Relaxed point defects in BiTe2Cu (P3m1)

Each is one defect in a periodic cell, named by the atoms that it adds and removes. Nearby atoms may have rearranged, and its site needn't be the most stable one. Unless it was free, the lattice is the bulk crystal's, which may come from another functional.

One Te vacancy (Bi12Cu12Te23, charge +2), relaxed in r2SCAN+rVV10:
47
Lattice="8.7271 0 -7.0611 -4.3635 7.5579 -7.0611 4.3635 7.5579 7.0611" pbc="T T T"
Cu 2.025 6.327 -9.886
Cu 6.488 6.239 -9.82
Te 4.261 5.034 -9.172
Te 2.102 8.79 -9.195
Te 6.527 8.768 -9.208
Cu 4.329 10.029 -9.214
Bi 6.381 3.955 -7.267
Bi 4.344 7.617 -7.053
Bi 2.166 3.832 -7.028
Bi 0.007 7.608 -7.048
Bi 6.567 11.275 -7.039
Te 4.415 2.578 -5.392
Te -2.187 6.33 -5.364
Te 6.502 6.278 -5.351
Te 6.614 13.869 -5.38
Te 2.182 6.345 -5.325
Te 4.368 10.097 -5.306
Te 8.743 10.06 -5.31
Te 0.047 10.152 -5.335
Cu 4.328 2.537 -2.803
Cu 6.55 6.287 -2.76
Cu -0.013 9.994 -2.765
Cu 0 2.516 -2.711
Cu 2.165 6.297 -2.733
Cu 10.908 6.284 -2.731
Cu 4.358 10.063 -2.72
Cu 8.725 10.068 -2.719
Cu 2.158 13.845 -2.707
Te 8.689 5.009 -2.163
Te 2.174 1.247 -2.13
Te -0.038 5.042 -2.143
Te 2.144 8.802 -2.061
Te 6.511 8.776 -2.104
Te 10.881 8.792 -2.127
Te -0.029 12.551 -2.081
Te 4.321 12.557 -2.063
Te 4.272 4.994 -2.05
Bi 0.072 14.963 -0.156
Bi 2.329 3.891 -0.021
Bi 6.639 3.853 0.01
Bi 0.045 7.547 0.034
Bi 4.496 7.629 0.04
Bi 8.816 7.619 -0.005
Bi 2.227 11.311 0.053
Te 2.242 6.335 1.726
Te 6.627 6.343 1.745
Te 4.396 10.102 1.763

One Te vacancy (Bi12Cu12Te23, charge -2), relaxed in r2SCAN+rVV10:
47
Lattice="8.7271 0 -7.0611 -4.3635 7.5579 -7.0611 4.3635 7.5579 7.0611" pbc="T T T"
Cu 2.144 6.227 -9.862
Cu 6.473 6.208 -9.789
Cu 4.207 9.997 -9.402
Te 2.017 8.742 -9.215
Te 6.455 8.758 -9.196
Te 4.253 5.036 -9.124
Bi 6.57 11.557 -7.141
Bi 2.311 3.843 -7.005
Bi -0.021 7.469 -7.003
Bi 4.429 7.635 -7.028
Bi 8.667 7.64 -7.027
Bi 8.101 3.384 -6.179
Te 4.573 2.678 -5.485
Te 6.542 6.355 -5.409
Te 4.359 10.18 -5.374
Te 8.666 10.191 -5.366
Te 6.592 14.021 -5.407
Te -2.3 6.384 -5.341
Te 0.033 10.015 -5.299
Te 2.129 6.29 -5.203
Cu 4.334 2.578 -2.955
Cu -0.08 2.332 -2.764
Cu 10.828 6.185 -2.844
Cu 6.482 6.417 -2.848
Cu 4.302 10.024 -2.79
Cu 8.7 10.14 -2.783
Cu 2.145 13.826 -2.803
Cu -0.015 10.072 -2.716
Cu 1.993 6.092 -2.538
Te 2.199 1.232 -2.169
Te 8.597 4.976 -2.242
Te 4.382 5.075 -2.213
Te 10.763 8.676 -2.203
Te 2.115 8.722 -2.109
Te 6.514 8.878 -2.096
Te -0.059 12.558 -2.125
Te 4.283 12.56 -2.109
Te -0.261 4.775 -1.831
Bi -0.057 0.466 -0.132
Bi 6.516 3.802 -0.068
Bi 4.412 7.624 -0.065
Bi 8.751 7.729 0.017
Bi 2.172 11.436 0.006
Bi 2.307 3.775 0.076
Te 2.203 6.338 1.641
Te 6.528 6.312 1.678
Te 4.344 10.106 1.706

One Te vacancy (Bi12Cu12Te23, charge -3, atomic moments summing to 0.7 μB), relaxed in r2SCAN+rVV10:
47
Lattice="8.7271 0 -7.0611 -4.3635 7.5579 -7.0611 4.3635 7.5579 7.0611" pbc="T T T"
Cu 2.121 6.277 -9.884
Cu 6.473 6.236 -9.805
Cu 4.299 10.083 -9.708
Te 4.242 5.05 -9.166
Te 6.479 8.79 -9.248
Te 2.055 8.8 -9.145
Bi 4.479 7.532 -7.051
Bi 8.665 7.484 -7.053
Bi -0.002 7.611 -7.056
Bi 6.543 11.422 -7.15
Bi 8.677 0.275 -6.992
Bi 2.305 3.825 -7.038
Te 4.635 2.742 -5.501
Te 6.567 6.112 -5.452
Te -0.072 10.135 -5.364
Te 4.348 10.14 -5.413
Te 8.684 10.102 -5.378
Te 6.508 13.92 -5.398
Bi 8.28 2.789 -5.289
Te -2.239 6.346 -5.341
Te 2.216 6.364 -5.345
Cu 4.289 2.522 -2.989
Cu 6.441 6.358 -2.908
Cu -0.039 2.473 -2.777
Cu 2.056 6.258 -2.76
Cu 10.852 6.335 -2.802
Cu -0.033 10.12 -2.785
Cu 4.29 10.078 -2.831
Cu 8.702 10.12 -2.775
Cu 2.136 13.874 -2.797
Te 2.157 1.255 -2.115
Te -0.077 4.992 -2.086
Te 4.324 5.049 -2.135
Te 8.629 5.064 -2.103
Te 2.122 8.806 -2.114
Te 6.475 8.85 -2.123
Te 10.839 8.804 -2.11
Te -0.068 12.593 -2.123
Te 4.274 12.584 -2.085
Bi 4.366 7.59 -0.078
Bi 6.467 3.85 -0.033
Bi 8.762 7.768 -0.012
Bi 2.154 11.391 -0.013
Bi 1.893 3.743 0.084
Te 2.166 6.318 1.677
Te 6.53 6.376 1.681
Te 4.357 10.114 1.693

One Cu vacancy (Bi12Cu11Te24, charge -1), relaxed in r2SCAN+rVV10:
47
Lattice="8.7271 0 -7.0611 -4.3635 7.5579 -7.0611 4.3635 7.5579 7.0611" pbc="T T T"
Cu 2.167 6.267 -9.81
Cu 6.536 6.284 -9.788
Te 4.322 4.989 -9.136
Te 2.128 8.773 -9.113
Te 6.504 8.797 -9.127
Bi 0.098 7.621 -7.113
Bi 4.41 7.607 -7.09
Bi 6.573 11.372 -7.076
Bi 2.265 3.798 -7.034
Bi 6.625 3.77 -6.99
Te 8.731 10.089 -5.351
Te 4.393 2.496 -5.334
Te -2.156 6.332 -5.316
Te 2.212 6.33 -5.342
Te 6.569 6.327 -5.339
Te 0.029 10.099 -5.338
Te 4.373 10.098 -5.344
Te 6.549 13.885 -5.344
Te 8.755 2.542 -5.232
Cu -0.017 2.488 -2.757
Cu 8.698 10.033 -2.764
Cu 4.347 10.064 -2.752
Cu 4.346 2.507 -2.741
Cu 2.161 6.278 -2.749
Cu 6.537 6.284 -2.74
Cu 10.9 6.287 -2.74
Cu -0.01 10.064 -2.743
Cu 2.17 13.842 -2.747
Te 2.136 1.231 -2.075
Te -0.035 4.991 -2.075
Te 4.32 5.013 -2.069
Te 8.693 4.998 -2.075
Te 2.152 8.787 -2.088
Te 6.488 8.792 -2.073
Te 10.871 8.798 -2.08
Te -0.034 12.571 -2.07
Te 4.316 12.559 -2.072
Bi 8.753 7.501 -0.081
Bi -0.043 7.628 -0.086
Bi 6.594 3.807 -0.03
Bi 4.365 7.573 0.03
Bi 2.214 11.404 0.025
Bi 0.064 0.086 0.059
Bi 2.177 3.81 0.067
Te 2.156 6.335 1.728
Te 6.557 6.316 1.719
Te 4.375 10.101 1.725

One Bi vacancy (Bi11Cu12Te24, charge -3), loosely relaxed in r2SCAN+rVV10:
47
Lattice="8.7271 0 -7.0611 -4.3635 7.5579 -7.0611 4.3635 7.5579 7.0611" pbc="T T T"
Cu 2.172 6.28 -9.986
Cu 6.55 6.284 -9.951
Cu 4.313 10.09 -9.91
Te 4.316 5.028 -9.131
Te 2.134 8.793 -9.13
Te 6.486 8.778 -9.141
Bi 2.262 3.813 -7.062
Bi 4.387 7.596 -7.067
Bi 2.211 11.34 -7.056
Bi 6.693 3.704 -6.995
Bi -0.123 7.546 -7.014
Bi 6.65 11.529 -7.015
Te 8.741 2.296 -5.397
Te -2.362 6.418 -5.428
Te 6.823 14.04 -5.449
Te 4.423 2.555 -5.317
Te 2.184 6.321 -5.333
Te 6.578 6.325 -5.34
Te -0.002 10.06 -5.325
Te 4.4 10.122 -5.335
Te 8.734 10.133 -5.334
Cu 6.521 6.255 -2.752
Cu -0.028 2.488 -2.721
Cu 4.258 2.458 -2.733
Cu 2.177 6.28 -2.74
Cu 10.914 6.293 -2.726
Cu -0.012 10.081 -2.735
Cu 4.351 10.054 -2.745
Cu 8.732 10.053 -2.74
Cu 2.163 13.841 -2.711
Te -0.043 5.012 -2.071
Te 2.148 8.776 -2.065
Te 6.498 8.781 -2.061
Te 10.848 8.799 -2.058
Te -0.032 12.554 -2.067
Te 4.357 12.577 -2.092
Te 2.127 1.222 -2.038
Te 4.335 4.995 -2.049
Te 8.691 5.013 -2.05
Bi 0.026 7.61 -0.016
Bi 4.395 7.568 0.03
Bi 2.084 3.663 0.068
Bi 8.915 7.557 0.074
Bi 2.218 11.5 0.057
Te 2.179 6.298 1.734
Te 4.392 10.108 1.742
Te 6.582 6.321 1.757

One interstitial Te atom (Bi12Cu12Te25, charge -2), relaxed in r2SCAN+rVV10:
49
Lattice="8.7271 0 -7.0611 -4.3635 7.5579 -7.0611 4.3635 7.5579 7.0611" pbc="T T T"
Bi 4.344 7.616 -13.613
Te 4.298 7.586 -10.645
Cu 6.435 6.307 -9.853
Cu 4.402 10.017 -9.895
Cu 2.161 6.363 -9.842
Te 6.904 8.858 -8.957
Te 4.209 4.699 -8.917
Te 1.861 8.989 -8.91
Bi 4.43 7.587 -7.284
Bi 6.567 3.83 -7.066
Bi 6.61 11.293 -7.074
Bi -0.031 7.641 -7.003
Bi 2.188 3.692 -6.915
Te 2.276 6.345 -5.453
Te 8.899 2.919 -5.426
Te -1.984 6.022 -5.37
Te 6.557 6.399 -5.435
Te 4.344 10.015 -5.447
Te 6.17 13.7 -5.376
Te 4.417 2.467 -5.281
Te 8.817 10.147 -5.282
Te -0.036 10.151 -5.271
Cu 2.174 6.244 -2.903
Cu 6.564 6.269 -2.872
Cu 4.36 10.063 -2.885
Cu 4.046 2.567 -2.712
Cu 8.723 9.818 -2.724
Cu 0.273 10.241 -2.687
Cu -0.109 2.528 -2.622
Cu 10.884 6.208 -2.618
Cu 2.246 13.858 -2.623
Te 4.37 5.078 -2.218
Te 2.261 8.705 -2.151
Te 8.66 4.935 -2.089
Te -0.072 5.07 -2.107
Te 6.443 8.749 -2.145
Te 4.413 12.539 -2.079
Te 1.998 1.206 -1.902
Te 10.884 8.691 -1.934
Te 0.04 12.661 -1.928
Bi 2.297 3.992 -0.103
Bi 8.624 7.559 -0.061
Bi 2.296 11.274 -0.118
Bi 6.511 3.827 0.064
Bi 4.425 7.582 0.122
Bi 0.137 7.67 0.087
Te 2.325 6.302 1.857
Te 6.548 6.367 1.854
Te 4.279 9.996 1.853

One interstitial Te atom (Bi12Cu12Te25, charge -1, atomic moments summing to 0.7 μB), relaxed in r2SCAN+rVV10:
49
Lattice="8.7271 0 -7.0611 -4.3635 7.5579 -7.0611 4.3635 7.5579 7.0611" pbc="T T T"
Bi 4.326 7.652 -13.636
Te 4.273 7.589 -10.639
Cu 6.445 6.306 -9.867
Cu 4.402 10.023 -9.883
Cu 2.134 6.372 -9.834
Te 6.871 8.822 -8.963
Te 1.859 8.982 -8.982
Te 4.255 4.715 -8.935
Bi 4.433 7.563 -7.196
Bi 6.558 3.789 -7.059
Bi 6.612 11.318 -7.079
Bi 0.01 7.616 -7.02
Bi 2.183 3.717 -6.926
Te 8.92 2.933 -5.406
Te -1.996 6.085 -5.366
Te 2.265 6.336 -5.39
Te 6.567 6.365 -5.424
Te 4.356 10.026 -5.43
Te 6.156 13.698 -5.375
Te 4.379 2.463 -5.29
Te -0.002 10.137 -5.305
Te 8.788 10.115 -5.281
Cu 6.57 6.274 -2.864
Cu 4.352 10.078 -2.874
Cu 2.148 6.241 -2.807
Cu 4.041 2.573 -2.724
Cu 8.729 9.826 -2.713
Cu 0.212 10.195 -2.719
Cu 2.234 13.876 -2.656
Cu -0.083 2.521 -2.643
Cu 10.923 6.209 -2.635
Te 4.375 5.079 -2.21
Te 8.683 4.954 -2.1
Te -0.089 5.05 -2.087
Te 2.244 8.736 -2.131
Te 6.441 8.759 -2.146
Te 4.382 12.547 -2.055
Te 10.898 8.694 -1.951
Te 2.007 1.203 -1.9
Te 0.051 12.63 -1.94
Bi 2.339 3.977 -0.092
Bi 8.618 7.567 -0.085
Bi 2.259 11.258 -0.068
Bi 6.557 3.859 0.06
Bi 0.134 7.639 0.078
Bi 4.42 7.59 0.087
Te 2.339 6.306 1.842
Te 6.546 6.366 1.821
Te 4.311 10.011 1.836

One interstitial Te atom (Bi12Cu12Te25, charge -3, atomic moments summing to 0.7 μB), relaxed in r2SCAN+rVV10:
49
Lattice="8.7271 0 -7.0611 -4.3635 7.5579 -7.0611 4.3635 7.5579 7.0611" pbc="T T T"
Bi 4.395 7.614 -13.609
Te 4.307 7.576 -10.616
Cu 2.166 6.36 -9.861
Cu 4.405 10.009 -9.884
Cu 6.457 6.333 -9.839
Te 6.932 8.891 -8.969
Te 4.209 4.687 -8.909
Te 1.856 8.997 -8.885
Bi 4.448 7.595 -7.35
Bi 6.568 3.802 -7.077
Bi 6.551 11.302 -7.058
Bi -0.012 7.602 -6.977
Bi 2.176 3.698 -6.909
Te 2.302 6.344 -5.463
Te 8.906 2.902 -5.427
Te -1.94 5.977 -5.353
Te 6.565 6.372 -5.447
Te 4.319 10.032 -5.418
Te 6.177 13.72 -5.387
Te 4.42 2.439 -5.294
Te 8.782 10.119 -5.259
Te -0.041 10.169 -5.259
Cu 2.152 6.255 -2.92
Cu 6.557 6.271 -2.878
Cu 4.378 10.114 -2.855
Cu 4.073 2.58 -2.745
Cu 8.739 9.806 -2.71
Cu 0.308 10.26 -2.693
Cu -0.08 2.515 -2.636
Cu 10.861 6.198 -2.639
Cu 2.234 13.863 -2.619
Te 4.353 5.091 -2.246
Te 2.291 8.711 -2.158
Te 8.649 4.924 -2.098
Te -0.061 5.067 -2.1
Te 6.441 8.753 -2.15
Te 4.418 12.58 -2.049
Te 2.039 1.224 -1.908
Te 10.904 8.674 -1.92
Te 0.026 12.682 -1.929
Bi 2.311 3.974 -0.117
Bi 8.604 7.541 -0.071
Bi 2.204 11.252 -0.122
Bi 6.485 3.833 0.088
Bi 0.122 7.648 0.087
Bi 4.41 7.59 0.123
Te 2.294 6.299 1.847
Te 4.246 10.008 1.844
Te 6.53 6.389 1.865

One interstitial Cu atom (Bi12Cu13Te24, charge +1), loosely relaxed in r2SCAN+rVV10:
49
Lattice="8.7271 0 -7.0611 -4.3635 7.5579 -7.0611 4.3635 7.5579 7.0611" pbc="T T T"
Cu 2.166 6.268 -9.805
Cu 6.526 6.279 -9.813
Cu 4.334 10.03 -9.83
Cu 4.331 7.503 -9.682
Te 4.32 4.929 -9.108
Te 2.08 8.807 -9.109
Te 6.554 8.814 -9.105
Bi 6.636 3.822 -7.053
Bi 2.167 3.788 -7.034
Bi -0.001 7.558 -7.046
Bi 6.578 11.415 -7.045
Bi 4.419 7.612 -6.8
Te 4.385 2.546 -5.37
Te 8.76 2.536 -5.352
Te 0.034 10.107 -5.374
Te 8.744 10.099 -5.357
Te -2.184 6.311 -5.343
Te 2.149 6.298 -5.29
Te 6.612 6.289 -5.286
Te 4.379 10.165 -5.282
Te 6.569 13.907 -5.337
Cu 4.295 2.507 -2.82
Cu 8.677 9.991 -2.807
Cu 0.03 10.057 -2.83
Cu -0.012 2.501 -2.742
Cu 2.179 6.276 -2.706
Cu 6.542 6.265 -2.705
Cu 10.902 6.292 -2.729
Cu 4.317 10.059 -2.703
Cu 2.16 13.833 -2.738
Te 2.144 1.223 -2.094
Te -0.046 5.01 -2.106
Te 4.334 4.988 -2.088
Te 8.707 4.981 -2.1
Te 2.125 8.774 -2.067
Te 6.483 8.783 -2.085
Te 10.856 8.8 -2.097
Te -0.047 12.538 -2.093
Te 4.324 12.576 -2.092
Bi 0.046 0.044 -0.038
Bi 2.247 3.807 -0.021
Bi 6.619 3.864 0.014
Bi 0.087 7.551 0.031
Bi 4.413 7.586 0.02
Bi 8.763 7.609 -0.019
Bi 2.215 11.357 -0.012
Te 2.233 6.296 1.742
Te 6.564 6.343 1.735
Te 4.359 10.09 1.731

One interstitial Bi atom (Bi13Cu12Te24, charge +5), loosely relaxed in r2SCAN+rVV10:
49
Lattice="8.7271 0 -7.0611 -4.3635 7.5579 -7.0611 4.3635 7.5579 7.0611" pbc="T T T"
Cu 4.331 10.119 -9.851
Cu 2.178 6.311 -9.758
Cu 6.538 6.288 -9.801
Te 4.338 4.986 -9.39
Te 6.484 8.81 -9.387
Te 2.171 8.84 -9.205
Bi 0.185 7.607 -7.137
Bi 4.407 7.793 -7.126
Bi 6.383 3.57 -7.046
Bi 6.45 11.755 -6.855
Bi 8.686 6.444 -6.742
Te 0.133 10.098 -5.455
Te 8.702 2.624 -5.364
Te 2.314 6.326 -5.449
Te 4.251 2.482 -5.3
Te -2.039 6.584 -5.293
Te 4.354 10.187 -5.34
Te 6.247 6.147 -5.236
Te 6.455 14.171 -5.245
Te 8.715 10.881 -4.803
Cu 0.047 10.177 -2.972
Cu 2.071 6.231 -2.885
Cu -0.019 2.437 -2.769
Cu 4.333 10.111 -2.757
Cu 2.148 13.811 -2.758
Cu 4.313 2.512 -2.696
Cu 6.507 6.194 -2.673
Cu 10.924 6.242 -2.637
Cu 8.653 9.877 -2.457
Te -0.06 4.935 -2.269
Te 2.214 8.711 -2.311
Te 2.126 1.2 -2.111
Te 4.257 5.015 -2.107
Te 8.717 5.019 -2.097
Te 6.397 8.705 -2.13
Te 10.918 8.743 -2.095
Te 4.313 12.586 -2.11
Te -0.001 12.599 -2.022
Bi 0.034 9.35 -0.429
Bi 6.604 3.921 -0.065
Bi 6.535 11.32 -0.051
Bi 2.337 3.659 -0.039
Bi 4.357 7.591 0.022
Bi 8.615 7.608 -0.003
Bi 0.062 0.124 0.058
Bi 2.399 11.72 0.149
Te 6.507 6.346 1.729
Te 4.424 10.164 1.738
Te 2.39 6.117 1.883

One interstitial Bi atom (Bi13Cu12Te24, charge +3), loosely relaxed in r2SCAN+rVV10:
49
Lattice="8.7271 0 -7.0611 -4.3635 7.5579 -7.0611 4.3635 7.5579 7.0611" pbc="T T T"
Bi 4.334 7.503 -10.829
Cu 4.385 10.137 -9.89
Cu 6.58 6.175 -9.828
Cu 2.035 6.269 -9.825
Te 6.563 8.777 -9.051
Te 2.102 8.851 -9.069
Te 4.264 4.934 -9.038
Bi 6.592 11.359 -7.068
Bi 2.046 3.798 -6.967
Bi 6.578 3.827 -7.026
Bi 0.035 7.598 -7.017
Bi 4.4 7.594 -6.856
Te 8.83 2.631 -5.46
Te 4.341 2.577 -5.362
Te -2.109 6.182 -5.426
Te 8.72 10.046 -5.364
Te 0.078 10.126 -5.361
Te 6.397 13.865 -5.432
Te 2.156 6.32 -5.285
Te 6.594 6.296 -5.285
Te 4.404 10.143 -5.286
Cu 4.384 2.558 -2.815
Cu 0.005 9.998 -2.815
Cu 8.654 10.067 -2.82
Cu -0.006 2.473 -2.682
Cu 2.187 6.185 -2.713
Cu 6.588 6.338 -2.71
Cu 10.909 6.295 -2.71
Cu 4.275 10.08 -2.702
Cu 2.143 13.845 -2.713
Te 2.188 1.246 -2.116
Te -0.023 4.974 -2.055
Te 4.393 5.025 -2.114
Te 8.71 5.022 -2.09
Te 2.127 8.721 -2.117
Te 6.471 8.838 -2.106
Te 10.836 8.814 -2.137
Te -0.039 12.519 -2.118
Te 4.278 12.571 -2.035
Bi 2.426 3.853 -0.068
Bi 8.659 7.742 -0.087
Bi 2.146 11.17 -0.06
Bi 4.43 7.592 0.038
Bi 6.68 3.927 0.069
Bi 0.116 7.464 0.068
Te 2.277 6.275 1.756
Te 6.589 6.394 1.752
Te 4.309 10.064 1.777
Bi 4.409 7.608 6.757

One interstitial Bi atom (Bi13Cu12Te24, charge +2, atomic moments summing to 0.7 μB), relaxed in r2SCAN+rVV10:
49
Lattice="8.7271 0 -7.0611 -4.3635 7.5579 -7.0611 4.3635 7.5579 7.0611" pbc="T T T"
Bi 4.371 7.487 -10.831
Cu 4.392 10.13 -9.892
Cu 6.561 6.174 -9.811
Cu 2.04 6.292 -9.847
Te 4.226 4.929 -8.996
Te 6.591 8.795 -9.041
Te 2.112 8.866 -9.027
Bi 0.022 7.603 -7.057
Bi 6.579 11.345 -7.091
Bi 2.077 3.79 -6.958
Bi 6.597 3.849 -7.04
Bi 4.386 7.605 -6.872
Te 8.83 2.628 -5.459
Te -2.097 6.141 -5.438
Te 0.066 10.101 -5.351
Te 8.727 10.073 -5.367
Te 6.424 13.867 -5.441
Te 4.372 2.583 -5.341
Te 2.15 6.329 -5.302
Te 6.589 6.311 -5.286
Te 4.403 10.148 -5.286
Cu 4.381 2.551 -2.789
Cu 0.03 9.998 -2.813
Cu 8.654 10.07 -2.824
Cu -0.051 2.486 -2.673
Cu 2.185 6.189 -2.733
Cu 6.582 6.335 -2.705
Cu 10.905 6.285 -2.72
Cu 4.285 10.067 -2.696
Cu 2.15 13.841 -2.707
Te 2.163 1.252 -2.142
Te -0.027 4.992 -2.07
Te 4.39 5.031 -2.125
Te 8.705 5.013 -2.089
Te 2.142 8.707 -2.123
Te 6.484 8.832 -2.099
Te 10.821 8.795 -2.111
Te -0.037 12.52 -2.125
Te 4.308 12.57 -2.069
Bi 2.391 3.852 -0.06
Bi 8.67 7.721 -0.063
Bi 2.166 11.21 -0.081
Bi 6.651 3.897 0.061
Bi 0.106 7.496 0.062
Bi 4.429 7.596 0.053
Te 2.26 6.28 1.753
Te 6.583 6.383 1.763
Te 4.27 10.046 1.789
Bi 4.435 7.603 6.784

Te in place of one Cu atom (Bi12Cu11Te25, charge +3), loosely relaxed in r2SCAN+rVV10:
48
Lattice="8.7271 0 -7.0611 -4.3635 7.5579 -7.0611 4.3635 7.5579 7.0611" pbc="T T T"
Cu 2.09 6.27 -9.859
Te 4.293 9.908 -9.937
Cu 6.504 6.234 -9.821
Te 4.266 5.068 -9.175
Te 6.727 8.635 -8.973
Te 1.91 8.658 -8.939
Bi 6.454 3.93 -7.206
Bi 2.158 3.864 -7.015
Bi -0.185 7.468 -6.936
Bi 2.184 11.391 -6.915
Bi 6.639 11.372 -6.94
Bi 4.328 7.561 -6.846
Te 8.766 2.606 -5.747
Te -0.045 10.08 -5.36
Te 6.575 13.951 -5.356
Te 4.407 2.664 -5.314
Te -2.354 6.248 -5.304
Te 2.107 6.314 -5.256
Te 6.616 6.313 -5.347
Te 4.387 10.127 -5.271
Te 8.79 10.054 -5.311
Cu 6.587 6.363 -2.809
Cu 0.022 9.988 -2.813
Cu -0.007 2.512 -2.717
Cu 4.316 2.541 -2.748
Cu 2.212 6.231 -2.675
Cu 10.902 6.288 -2.737
Cu 4.359 10.041 -2.685
Cu 8.71 10.141 -2.736
Cu 2.124 13.785 -2.738
Te 2.157 1.204 -2.131
Te -0.036 5.023 -2.13
Te 4.436 5.053 -2.144
Te 2.161 8.758 -2.093
Te 6.551 8.828 -2.099
Te 10.847 8.798 -2.149
Te -0.06 12.489 -2.115
Te 4.307 12.558 -2.08
Te 8.691 5.197 -1.965
Bi 2.371 3.861 -0.191
Bi 4.512 7.612 0.017
Bi 2.213 11.271 -0.004
Bi 0.225 7.505 0.106
Bi 8.795 7.758 0.068
Te 6.626 6.348 1.749
Te 4.392 10.097 1.742
Te 2.362 6.23 1.755
Bi 4.34 7.486 6.874

Te in place of one Cu atom (Bi12Cu11Te25, charge +1), relaxed in r2SCAN+rVV10:
48
Lattice="8.7271 0 -7.0611 -4.3635 7.5579 -7.0611 4.3635 7.5579 7.0611" pbc="T T T"
Cu 2.098 6.157 -9.895
Cu 6.485 6.226 -9.81
Te 4.279 5.042 -9.154
Te 6.996 8.652 -9.207
Te 4.359 9.804 -9.208
Te 1.702 8.566 -9.123
Bi 6.619 3.858 -7.165
Bi 2.222 3.836 -7.025
Bi -0.162 7.443 -6.986
Bi 2.177 11.348 -7.032
Bi 6.6 11.393 -6.964
Bi 4.297 7.597 -6.938
Te 8.76 2.607 -5.502
Te 4.436 2.641 -5.352
Te 6.565 6.316 -5.367
Te -0.018 10.099 -5.442
Te 6.576 13.935 -5.372
Te -2.383 6.262 -5.303
Te 2.115 6.321 -5.271
Te 8.757 10.079 -5.287
Te 4.356 10.115 -5.232
Cu 0.186 10.137 -2.928
Cu 4.201 2.604 -2.803
Cu 6.561 6.348 -2.811
Cu 10.992 6.29 -2.806
Cu 2.15 13.781 -2.766
Cu -0.01 2.507 -2.741
Cu 2.19 6.301 -2.7
Cu 4.388 10.014 -2.675
Cu 8.731 10.096 -2.713
Te -0.017 5.022 -2.173
Te 2.122 1.187 -2.139
Te 4.396 5.074 -2.124
Te 8.77 5.293 -2.063
Te 2.183 8.788 -2.056
Te 6.568 8.822 -2.073
Te 10.87 8.786 -2.146
Te -0.019 12.532 -2.054
Te 4.289 12.521 -2.058
Bi -0.018 0.108 -0.103
Bi 2.181 3.806 -0.143
Bi 4.446 7.608 0.007
Bi 2.181 11.337 0.031
Bi 0.132 7.554 0.108
Bi 8.744 7.675 0.058
Te 2.336 6.245 1.709
Te 6.576 6.294 1.727
Te 4.399 10.102 1.735

Te in place of one Cu atom (Bi12Cu11Te25, charge +2, atomic moments summing to 0.7 μB), relaxed in r2SCAN+rVV10:
48
Lattice="8.7271 0 -7.0611 -4.3635 7.5579 -7.0611 4.3635 7.5579 7.0611" pbc="T T T"
Te 4.306 9.352 -10.19
Cu 2.033 6.277 -9.843
Cu 6.564 6.256 -9.768
Te 4.268 5.118 -9.179
Te 1.822 8.659 -8.899
Te 6.807 8.669 -8.924
Bi 6.382 3.917 -7.193
Bi 2.193 3.841 -7.012
Bi 2.262 11.393 -7.014
Bi 6.611 11.399 -6.998
Bi -0.221 7.457 -6.88
Bi 4.346 7.589 -6.862
Te 8.79 2.719 -5.799
Te 0.03 10.094 -5.362
Te 6.551 13.949 -5.359
Te 4.386 2.583 -5.331
Te -2.405 6.271 -5.267
Te 2.125 6.326 -5.258
Te 6.594 6.309 -5.312
Te 8.744 10.069 -5.287
Te 4.39 10.156 -5.272
Cu 4.273 2.569 -2.754
Cu 0.053 10.034 -2.812
Cu 2.153 13.802 -2.76
Cu -0.004 2.507 -2.715
Cu 2.209 6.246 -2.684
Cu 10.91 6.292 -2.72
Cu 6.647 6.376 -2.749
Cu 4.303 10.062 -2.682
Cu 8.686 10.181 -2.713
Te 4.45 5.082 -2.176
Te 10.843 8.828 -2.158
Te 2.143 1.2 -2.116
Te -0.006 5.014 -2.106
Te 6.516 8.862 -2.097
Te -0.026 12.522 -2.087
Te 8.728 5.1 -2.002
Te 2.152 8.767 -2.044
Te 4.287 12.557 -2.04
Bi 2.476 3.906 -0.187
Bi 8.776 7.628 -0.056
Bi 4.505 7.642 0.032
Bi 2.166 11.32 0.037
Bi 0.196 7.492 0.155
Te 6.629 6.338 1.733
Te 2.368 6.254 1.768
Te 4.392 10.111 1.756
Bi 4.322 7.588 6.908

Te in place of one Bi atom (Bi11Cu12Te25, charge +1), loosely relaxed in r2SCAN+rVV10:
48
Lattice="8.7271 0 -7.0611 -4.3635 7.5579 -7.0611 4.3635 7.5579 7.0611" pbc="T T T"
Cu 2.158 6.256 -9.822
Cu 6.53 6.283 -9.817
Cu 4.322 10.015 -9.831
Te 4.327 5.002 -9.138
Te 2.112 8.757 -9.14
Te 6.499 8.787 -9.14
Bi 2.206 3.823 -7.056
Bi 6.561 3.831 -7.086
Bi 0.065 7.608 -7.058
Bi 2.252 11.376 -7.059
Bi 6.601 11.375 -7.056
Te -4.27 7.641 -6.999
Bi 4.409 7.601 -7.039
Te 4.357 2.535 -5.337
Te 8.748 2.526 -5.346
Te -2.194 6.347 -5.338
Te 2.179 6.321 -5.334
Te 6.558 6.308 -5.326
Te 0.026 10.119 -5.338
Te 4.383 10.095 -5.328
Te 8.758 10.094 -5.319
Te 6.589 13.9 -5.338
Cu -0.013 2.493 -2.752
Cu 4.343 2.499 -2.752
Cu 2.165 13.836 -2.755
Cu 2.152 6.269 -2.747
Cu 6.54 6.273 -2.737
Cu 10.885 6.263 -2.745
Cu -0.011 10.063 -2.744
Cu 4.355 10.067 -2.734
Cu 8.729 10.053 -2.725
Te -0.066 4.996 -2.114
Te 4.31 5.002 -2.095
Te 8.687 4.962 -2.128
Te 2.145 8.784 -2.082
Te 6.512 8.774 -2.088
Te 10.894 8.755 -2.065
Te -0.042 12.577 -2.062
Te 4.321 12.573 -2.092
Te 2.11 1.21 -2.05
Bi 2.289 3.838 -0.007
Bi 0.05 7.587 0.008
Bi 4.425 7.596 0.004
Bi 8.785 7.614 0.001
Bi 2.201 11.355 -0.021
Te 2.208 6.313 1.733
Te 6.571 6.322 1.724
Te 4.365 10.101 1.73
